Relaxed surfaces of TaW2B (Cmcm)

Miller indices refer to the conventional cell with roughly a = 3.2 Å, b = 21.1 Å, c = 3.2 Å. A slab's termination, or an adsorbate's site, needn't be the most stable one. Unless it was free, the lattice is the bulk crystal's, which may come from another functional.

A (010) slab (2 B, 2 Ta and 4 W atoms), relaxed in r2SCAN:
8
Lattice="3.169 0 0 0 3.2267 0 0 0 24.5007" pbc="T T F"
B 0.792 0 7.684
Ta 2.377 1.613 8.151
W 0.792 0 9.981
W 2.377 1.613 11.441
W 0.792 0 13.06
W 2.377 1.613 14.52
Ta 0.792 0 16.35
B 2.377 1.613 16.816

A (111) slab (10 B, 10 Ta and 20 W atoms), relaxed in r2SCAN:
40
Lattice="4.5226 0 0 -1.151 10.6902 0 0 0 24.9083" pbc="T T F"
B 4.011 0.298 7.515
Ta 1.735 0.984 7.655
W 4.026 2.675 7.763
W 1.78 4.159 7.965
W -0.47 5.764 8.137
B 1.803 9.688 8.11
W 1.787 7.258 8.237
Ta -0.479 9.023 8.39
Ta 4.036 0.738 9.828
B 0.606 10.678 9.754
W 1.78 2.428 9.964
W 4.058 3.948 10.128
W 1.804 5.546 10.278
W -0.459 7.066 10.425
Ta 1.797 8.765 10.589
B -0.468 9.53 10.688
B 2.928 10.422 11.976
Ta 1.814 0.498 12.062
W 4.082 2.185 12.227
W 1.826 3.707 12.386
W -0.43 5.309 12.522
W 1.836 6.831 12.682
Ta -0.418 8.519 12.847
B 1.839 9.285 12.932
B 0.713 10.177 14.221
Ta 4.121 0.252 14.319
W 1.854 1.951 14.484
W 4.114 3.471 14.63
W 1.86 5.069 14.781
W -0.384 6.589 14.944
Ta 1.882 8.278 15.08
B -0.362 9.029 15.155
Ta 0.724 10.684 16.519
W 4.131 1.758 16.671
W 1.866 3.253 16.771
B 2.964 10.018 16.799
W -0.384 4.857 16.944
W 1.892 6.342 17.145
Ta -0.34 8.033 17.254
B 1.907 8.719 17.393

A (101) slab (20 B, 20 Ta and 40 W atoms), relaxed in r2SCAN:
80
Lattice="4.5226 0 0 0 21.2604 0 0 0 25.0742" pbc="T T F"
B 0.595 0.642 7.512
W 0.588 3.034 7.53
W 2.85 7.596 7.53
B 2.857 9.988 7.512
Ta 2.878 1.341 7.584
W 2.836 4.523 7.598
W 0.574 6.107 7.598
Ta 0.616 9.289 7.584
B 3.916 11.219 8.236
B 1.654 20.671 8.236
Ta 1.674 11.856 8.568
W 3.921 13.623 8.585
W 1.656 15.125 8.622
W 3.917 16.765 8.622
W 1.66 18.267 8.585
Ta 3.936 20.035 8.568
B 2.849 0.549 9.77
Ta 0.573 1.302 9.775
W 2.833 2.99 9.752
W 0.561 4.518 9.773
W 2.822 6.112 9.773
W 0.571 7.64 9.752
Ta 2.834 9.328 9.775
B 0.588 10.081 9.77
B 1.658 11.132 10.807
Ta 3.916 11.901 10.785
W 1.646 13.612 10.776
W 3.899 15.138 10.773
W 1.637 16.752 10.773
W 3.907 18.279 10.776
Ta 1.655 19.989 10.785
B 3.919 20.759 10.807
B 0.528 0.518 12.008
Ta 2.795 1.286 12.018
W 0.529 2.983 12.025
W 2.795 4.511 12.043
W 0.534 6.12 12.043
W 2.79 7.647 12.025
Ta 0.533 9.344 12.018
B 2.789 10.112 12.008
W 3.871 13.613 13.049
W 1.605 15.141 13.032
W 3.866 16.75 13.032
W 1.61 18.277 13.049
B 3.873 11.149 13.066
Ta 1.606 11.916 13.056
Ta 3.867 19.974 13.056
B 1.611 20.742 13.066
B 2.743 0.502 14.267
Ta 0.484 1.271 14.289
W 2.755 2.982 14.298
W 0.502 4.508 14.301
W 2.763 6.122 14.301
W 0.494 7.648 14.298
Ta 2.745 9.359 14.289
B 0.481 10.129 14.267
B 1.551 11.179 15.304
Ta 3.828 11.932 15.3
W 1.568 13.621 15.322
W 3.839 15.148 15.301
W 1.578 16.742 15.301
W 3.829 18.27 15.322
Ta 1.566 19.958 15.3
B 3.812 20.711 15.304
Ta 2.726 1.225 16.506
W 0.479 2.993 16.489
W 2.744 4.495 16.452
W 0.483 6.135 16.452
W 2.74 7.637 16.489
Ta 0.465 9.405 16.506
B 0.485 0.589 16.838
B 2.746 10.041 16.838
Ta 1.523 11.971 17.49
W 3.812 13.665 17.544
W 1.565 15.153 17.477
W 3.826 16.738 17.477
W 1.551 18.226 17.544
Ta 3.784 19.92 17.49
B 3.805 11.272 17.562
B 1.544 20.618 17.562

A (170) slab (10 B, 10 Ta and 20 W atoms), relaxed in r2SCAN:
40
Lattice="3.169 0 0 0 15.5093 0 0 0 24.4959" pbc="T T F"
B 0.792 8.577 7.506
Ta 0.792 6.117 7.744
W 0.792 1.645 7.925
W 2.377 3.787 7.855
B 2.377 7.894 7.898
W 0.792 12.727 7.897
Ta 2.377 10.303 7.97
W 2.377 14.882 7.974
B 0.792 10.943 9.609
Ta 0.792 8.528 9.856
W 0.792 3.949 10.023
W 2.377 6.18 9.961
W 2.377 1.697 10.128
W 0.792 14.985 10.112
Ta 2.377 12.634 10.176
B 2.377 10.224 10.342
B 0.792 13.286 11.887
Ta 0.792 10.872 12.038
W 0.792 6.296 12.192
W 2.377 8.519 12.158
W 0.792 1.816 12.338
W 2.377 4.039 12.304
Ta 2.377 14.973 12.458
B 2.377 12.559 12.609
B 0.792 0.111 14.154
Ta 0.792 13.211 14.32
W 0.792 8.638 14.368
W 2.377 10.86 14.383
W 0.792 4.155 14.535
W 2.377 6.386 14.473
Ta 2.377 1.807 14.64
B 2.377 14.901 14.887
Ta 0.792 0.032 16.525
W 0.792 10.963 16.521
B 0.792 2.442 16.598
W 0.792 6.549 16.641
W 2.377 8.69 16.571
W 2.377 13.118 16.599
Ta 2.377 4.218 16.752
B 2.377 1.758 16.99

A (061) slab (10 B, 10 Ta and 20 W atoms), relaxed in r2SCAN:
40
Lattice="3.2267 0 0 1.6133 14.2613 0 0 0 26.2159" pbc="T T F"
B 3.227 6.966 7.665
Ta 1.613 5.379 8.141
W 3.227 2.998 8.201
W 1.613 0.877 8.406
W 1.613 12.887 8.507
Ta 1.613 8.332 8.615
W 3.227 10.781 8.637
B 3.227 6.71 9.379
B 3.227 4.882 9.819
W 3.227 0.948 10.528
Ta 1.613 3.259 10.477
W 3.227 13.018 10.701
W 1.613 10.764 10.773
W 3.227 8.569 10.946
Ta 1.613 6.235 11.019
B 3.227 4.599 11.673
B 3.227 2.785 12.186
Ta 1.613 1.153 12.848
W 1.613 13.084 12.887
W 3.227 10.893 13.058
W 1.613 8.653 13.157
W 3.227 6.462 13.329
Ta 1.613 4.131 13.368
B 3.227 2.499 14.03
B 3.227 0.686 14.543
Ta 3.227 13.311 15.197
W 1.613 10.977 15.27
W 3.227 8.782 15.443
W 1.613 6.527 15.515
Ta 1.613 2.025 15.739
W 3.227 4.336 15.687
B 3.227 0.403 16.397
B 1.613 12.835 16.837
W 1.613 8.765 17.579
Ta 3.227 11.214 17.601
W 3.227 6.659 17.709
W 1.613 4.407 17.81
W 3.227 2.286 18.015
Ta 3.227 14.166 18.075
B 1.613 12.58 18.551

A (131) slab (10 B, 10 Ta and 20 W atoms), relaxed in r2SCAN:
40
Lattice="4.5226 0 0 1.0695 11.1581 0 0 0 25.182" pbc="T T F"
W 1.812 4.359 7.695
W 4.087 5.769 8
B 5.176 9.489 7.981
B 4.096 8.126 8.294
Ta 2.885 10.156 8.266
Ta 1.812 7.424 8.474
W 4.106 0.635 8.69
W 1.85 2.055 9.16
W 4.111 3.574 9.516
W 1.843 5.067 10.059
B 2.91 8.75 10.122
Ta 5.186 9.465 10.343
Ta 4.093 6.697 10.54
B 1.83 7.437 10.814
W 2.929 11.074 10.803
W 4.135 1.364 11.266
W 1.876 2.896 11.735
W 4.137 4.359 12.195
B 5.231 8.039 12.237
Ta 2.966 8.773 12.471
Ta 1.882 5.984 12.711
B 4.14 6.718 12.945
W 5.234 10.398 12.987
W 1.903 0.703 13.447
W 4.167 2.235 13.916
W 1.92 3.683 14.379
B 3.018 7.32 14.368
Ta 5.279 8.06 14.643
Ta 4.185 5.292 14.839
B 1.939 6.007 15.06
W 3.006 9.69 15.123
W 4.191 0.025 15.666
W 1.929 1.544 16.022
W 4.196 2.964 16.492
Ta 3.036 7.333 16.708
Ta 1.963 4.601 16.916
B 0.752 6.631 16.888
B 4.195 5.268 17.201
W 5.284 8.988 17.183
W 3.037 10.398 17.487

A (151) slab (12 B, 12 Ta and 24 W atoms), relaxed in r2SCAN with the first 18 atoms held:
48
Lattice="4.5226 0 0 -1.2325 12.0395 0 0 0 26.3473" pbc="T T F"
W 1.869 0.89 10.912
W 2.939 9.111 11.443
W 4.13 2.23 11.625
W 0.677 10.451 12.155
B 0.718 5.86 12.274
Ta 1.869 3.739 12.427
Ta 2.979 6.541 12.637
B -0.392 4.42 12.789
W 2.939 11.868 12.909
W 0.718 8.05 13.439
W 1.91 1.169 13.621
W 2.979 9.39 14.151
B 3.02 4.798 14.271
Ta 4.171 2.677 14.423
Ta 0.759 5.48 14.633
B 1.91 3.359 14.785
W 0.718 10.807 14.905
W 3.02 6.988 15.435
W 2.898 11.371 7.686
W 4.06 4.35 7.835
W 1.863 0.575 8.316
B 0.656 7.966 8.369
Ta 1.789 5.895 8.519
B -0.458 6.586 8.55
Ta 2.876 8.655 8.694
W 4.114 1.962 8.986
W 0.637 10.144 9.376
W 1.831 3.314 9.552
W 2.905 11.503 10.164
B 2.914 6.937 10.316
Ta -0.439 4.831 10.397
Ta 0.665 7.605 10.684
B 1.825 5.497 10.796
W 4.224 0.102 15.628
W 0.749 8.327 16.143
B 0.798 3.714 16.273
Ta 1.957 1.594 16.356
Ta 3.058 4.403 16.706
B 4.219 2.28 16.753
W 3.011 9.755 16.963
W 0.78 5.901 17.407
W 0.768 11.082 17.604
W 3.021 7.262 18.012
Ta 4.298 0.562 18.314
B 3.12 2.56 18.258
Ta 0.871 3.321 18.515
W 0.757 8.578 18.626
B 2.02 1.22 18.654

A (041) slab (8 B, 8 Ta and 16 W atoms), relaxed in r2SCAN:
32
Lattice="3.2267 0 0 1.6133 12.3763 0 0 0 25.7445" pbc="T T F"
Ta 1.613 3.523 7.603
W 3.226 1.32 8.012
B 3.227 4.969 8.457
W 3.227 11.579 8.607
W 1.613 9.366 9.141
B 3.227 3.387 9.278
W 3.226 7.26 9.573
Ta 1.613 4.992 10.124
Ta 1.613 1.942 10.203
W 1.613 12.039 10.659
B 3.227 3.484 11.119
W 3.226 9.897 11.238
W 1.613 7.721 11.749
B 3.227 1.795 11.953
W 3.227 5.628 12.361
Ta 1.613 0.303 12.892
Ta 1.613 3.352 12.853
W 1.613 10.403 13.383
B 3.227 1.86 13.791
W 3.227 8.311 13.995
W 1.614 6.134 14.506
B 3.226 0.171 14.625
W 3.227 3.992 15.086
Ta 1.613 1.713 15.541
Ta 3.227 11.04 15.62
W 1.614 8.771 16.172
B 3.227 0.268 16.467
W 3.227 6.666 16.603
W 1.613 4.453 17.137
B 1.613 11.062 17.288
W 3.227 2.335 17.732
Ta 1.613 0.132 18.141

A (150) slab (8 B, 8 Ta and 16 W atoms), relaxed in r2SCAN with the first 13 atoms held:
32
Lattice="3.169 0 0 0 13.3444 0 0 0 24.9852" pbc="T T F"
W 2.377 3.904 10.641
W 0.792 6.158 10.956
W 2.377 8.342 11.324
Ta 0.792 10.678 11.576
B 0.792 13.088 11.772
B 2.377 12.268 12.394
Ta 2.377 1.334 12.591
W 0.792 3.67 12.843
W 2.377 5.854 13.211
W 0.792 8.108 13.526
W 2.377 10.292 13.894
Ta 0.792 12.629 14.146
B 0.792 1.694 14.343
Ta 2.377 10.886 7.539
W 0.792 13.073 7.772
W 2.377 1.94 8.189
W 0.792 4.221 8.479
W 2.377 6.351 8.795
Ta 0.792 8.725 9.018
B 0.792 11.131 9.205
B 2.377 10.297 9.811
Ta 2.377 12.71 10.033
W 0.792 1.7 10.273
B 2.377 0.883 14.981
Ta 2.377 3.34 15.141
W 0.792 5.649 15.418
W 2.377 7.79 15.672
W 0.792 10.034 16.028
W 2.377 12.157 16.362
Ta 0.792 1.216 16.723
B 0.792 3.499 16.886
B 2.377 2.811 17.331
